Relaxed structures from a DFT study of these cases:
- a Si dangling bond (backed by three Si) with added F near the interface of Al2O3 on Si(001)
- a Si dangling bond (backed by three Si) near the interface of Al2O3 on Si(001)

They can include metastable forms and reference structures, such as a clean host or a free molecule. Learned potentials proposed many of the starting structures, and made any amorphous part.

A periodic cell (Al54FH4O93Si104, net moment 1 μB), relaxed in HSE06:
256
Lattice="10.8885 0 0 0 10.8885 0 0.0498 0.3116 31.9149" pbc="T T T"
O 1.416 4.236 0.074
O 4.053 7.172 0.162
Si 8.386 2.592 0.538
Si 0.222 5.302 0.539
Si 5.101 5.963 0.533
Si 6.012 10.422 0.494
Si 10.71 0.476 0.69
Si 2.543 3.199 0.713
Si 7.744 8.772 0.665
Si 3.018 8.284 0.767
Si 6.885 1.334 1.806
Si 6.808 6.981 1.849
Si 9.544 4.185 1.882
Si 1.377 6.959 1.851
Si 9.497 9.726 1.901
Si 1.437 1.572 2.007
Si 4.098 4.367 1.954
Si 4.325 9.733 2.05
Si 5.538 2.859 3.044
Si 8.211 5.618 3.176
Si 0.043 8.347 3.194
Si 2.853 0.196 3.295
Si 10.858 2.864 3.326
Si 2.707 5.646 3.335
Si 8.186 0.144 3.361
Si 5.527 8.254 3.374
Si 6.861 4.234 4.522
Si 1.329 4.256 4.648
Si 9.567 6.975 4.575
Si 1.427 9.697 4.588
Si 9.549 1.503 4.699
Si 4.093 6.962 4.694
Si 6.89 9.599 4.709
Si 4.338 1.7 4.768
F 5.328 2.724 5.779
Si 0.039 0.116 5.982
Si 2.635 2.872 5.993
Si 8.18 2.887 5.99
Si 5.475 5.564 5.958
Si 10.884 5.621 5.991
Si 2.725 8.321 6.003
Si 8.244 8.261 6.031
Si 5.493 10.92 6.021
Si 4.085 4.223 7.335
Si 6.828 6.913 7.347
Si 1.356 1.477 7.369
Si 6.844 1.479 7.371
Si 9.545 4.235 7.35
Si 1.378 6.955 7.362
Si 4.088 9.636 7.382
Si 9.588 9.655 7.36
Si 2.743 0.134 8.722
Si 8.232 0.13 8.715
Si 5.453 2.867 8.704
Si 10.893 2.858 8.716
Si 2.755 5.59 8.704
Si 8.188 5.575 8.722
Si 0.04 8.317 8.725
Si 5.474 8.282 8.717
Si 1.388 4.221 10.047
Si 4.108 1.502 10.052
Si 9.557 1.494 10.114
Si 6.827 4.208 10.074
Si 4.125 6.923 10.091
Si 9.55 6.967 10.058
Si 1.386 9.667 10.105
Si 6.858 9.653 10.055
Si 5.512 0.166 11.373
Si 2.73 2.837 11.398
Si 0.029 5.604 11.379
Si 2.751 8.285 11.433
Si 8.2 8.305 11.449
Si 0.024 0.129 11.489
Si 8.159 2.846 11.451
Si 5.526 5.593 11.454
Si 4.15 4.162 12.702
Si 9.527 4.279 12.714
Si 4.177 9.677 12.681
Si 1.396 1.509 12.824
Si 6.817 1.471 12.846
Si 1.37 6.921 12.789
Si 6.894 6.95 12.863
Si 9.513 9.668 12.858
Si 2.813 5.509 14.012
Si 10.831 2.932 14.063
Si 5.521 8.41 14.107
Si 2.852 10.982 14.069
Si 5.44 2.852 14.173
Si 8.268 5.561 14.234
Si 10.87 8.264 14.172
Si 8.144 11.025 14.277
Si 4.145 6.958 15.265
Si 1.43 4.183 15.365
Si 1.434 9.662 15.368
Si 9.491 1.647 15.523
Si 6.822 4.186 15.536
Si 4.096 1.464 15.563
Si 9.591 6.931 15.691
Si 6.763 9.673 15.717
Si 0.461 0.599 16.405
Si 2.151 2.277 16.564
Si 5.689 5.896 16.648
Si 2.668 8.125 16.617
Si 0.513 5.797 16.764
Si 7.949 2.721 17.041
Si 7.969 8.095 17.029
Si 5.597 0.426 17.091
O 1.564 7.01 17.154
O 6.846 6.903 17.286
O 6.968 1.374 17.506
H 0.152 0.31 17.835
H 4.908 5.348 17.773
O 3.587 8.703 17.797
O 2.181 2.352 18.227
O 0.439 5.035 18.213
O 8.513 8.751 18.395
O 8.275 3.343 18.47
O 5.2 0.372 18.726
Al 1.615 0.85 19.286
Al 1.075 3.621 19.25
O 1.496 10.029 19.289
Al 7.029 0.887 19.405
Al 3.731 8.265 19.456
O 8.786 0.605 19.605
O 2.512 4.665 19.598
O 5.43 7.609 19.615
O 0.35 2.049 19.688
O 5.426 4.696 19.832
Al 1.167 6.041 19.752
O 7.924 5.612 19.861
Al 8.648 9.632 19.931
Al 6.264 6.154 20.043
O 2.248 7.471 20.002
Al 7.629 3.774 20.141
O 10.695 7.197 20.095
O 6.583 2.291 20.315
O 6.911 10.165 20.315
Al 4.451 0.209 20.409
Al 0.859 8.775 20.355
O 2.907 1.053 20.498
Al 9.834 1.599 20.627
Al 3.914 4.422 20.581
O 0.298 4.667 20.583
Al 9.123 6.633 20.701
O 4.29 9.404 20.691
O 10.171 9.619 20.807
Al 6.027 8.716 20.969
O 8.082 8.106 21.084
O 9.07 3.13 21.153
O 4.145 3.03 21.632
O 6.122 6.609 21.792
O 5.232 0.73 21.922
O 10.616 0.924 22.041
O 3.421 5.489 22.012
Al 2.834 1.891 22.058
Al 5.862 2.495 22.063
O 6.939 4.052 22.055
Al 10.441 4.442 22.143
O 1.38 9.197 22.112
O 9.093 5.692 22.227
O 1.552 3.099 22.393
Al 10.651 10.03 22.516
O 6.223 9.136 22.734
Al 4.667 6.463 22.754
O 7.372 1.667 22.907
Al 8.215 8.441 22.886
Al 6.674 10.928 22.906
Al 8.335 3.117 22.96
Al 2.185 4.636 22.978
O 0.731 5.598 23.055
Al 7.234 5.573 23.096
O 10.003 8.299 23.18
O 2.184 0.868 23.318
O 3.993 7.962 23.256
O 8.356 10.212 23.254
O 10.082 3.166 23.426
Al 2.435 8.761 23.405
Al 0.446 1.808 23.493
Al 10.916 6.988 23.942
O 5.301 2.73 23.969
O 5.5 5.566 23.987
O 7.666 7.147 23.956
O 10.761 10.812 24.241
O 7.976 4.35 24.302
Al 4.99 9.173 24.272
O 2.999 4.15 24.447
O 5.735 10.823 24.491
O 1.477 7.833 24.57
Al 4.766 4.203 24.706
O 3.204 9.741 24.727
Al 9.148 10.474 24.835
Al 2.148 0.434 25.075
Al 5.089 1.42 25.086
O 1.059 2.054 25.278
O 10.28 6.149 25.355
Al 8.891 5.065 25.587
Al 7.414 7.682 25.643
O 5.726 8.291 25.639
O 3.456 1.562 25.67
O 8.575 9.039 25.697
Al 2.347 3.134 25.842
O 8.555 0.59 26.186
Al 2.021 8.446 26.187
O 7.749 6.105 26.439
O 1.455 10.227 26.444
O 4.527 4.346 26.481
O 5.885 2.006 26.566
O 1.869 4.88 26.619
O 3.487 7.436 26.746
O 9.887 4.226 26.808
Al 0.293 5.754 26.918
Al 3.433 5.706 27.055
Al 7.367 1.366 27.183
O 0.819 7.526 27.175
Al 5.208 8.117 27.41
Al 8.247 9.76 27.353
O 2.789 2.872 27.707
Al 4.758 2.871 27.686
O 7.264 8.295 27.665
Al 0.434 10.866 27.756
O 9.955 9.733 27.948
Al 9.688 2.986 27.993
O 7.978 2.653 28.166
O 5.675 6.547 28.247
Al 7.637 6.599 28.162
O 7.073 10.888 28.226
O 10.636 1.53 28.332
O 4.705 9.43 28.371
O 9.451 6.909 28.538
Al 10.664 8.146 28.475
O 0.519 5.25 28.682
O 4.461 1.362 28.794
Al 1.922 4.213 28.766
O 3.345 5.279 28.826
O 1.823 10.964 28.946
Al 2.732 1.561 28.951
O 5.63 3.789 28.96
Al 5.472 10.75 29.123
O 7.98 5.238 29.286
Al 5.022 5.412 29.407
Al 7.317 3.647 29.524
Al 9.83 5.427 29.619
O 9.913 3.526 29.676
O 1.666 2.737 29.843
O 0.59 8.624 29.864
Al 10.887 2.106 30.171
Al 1.418 9.972 30.39
O 5.705 10.887 30.845
O 0.426 0.472 31.046
O 5.505 5.62 31.026
O 7.554 3.177 31.148
O 10.298 6.027 31.175
H 8.223 8.701 31.202
H 3.375 2.856 31.545
O 2.591 9.64 31.562
O 9.821 2.025 31.888
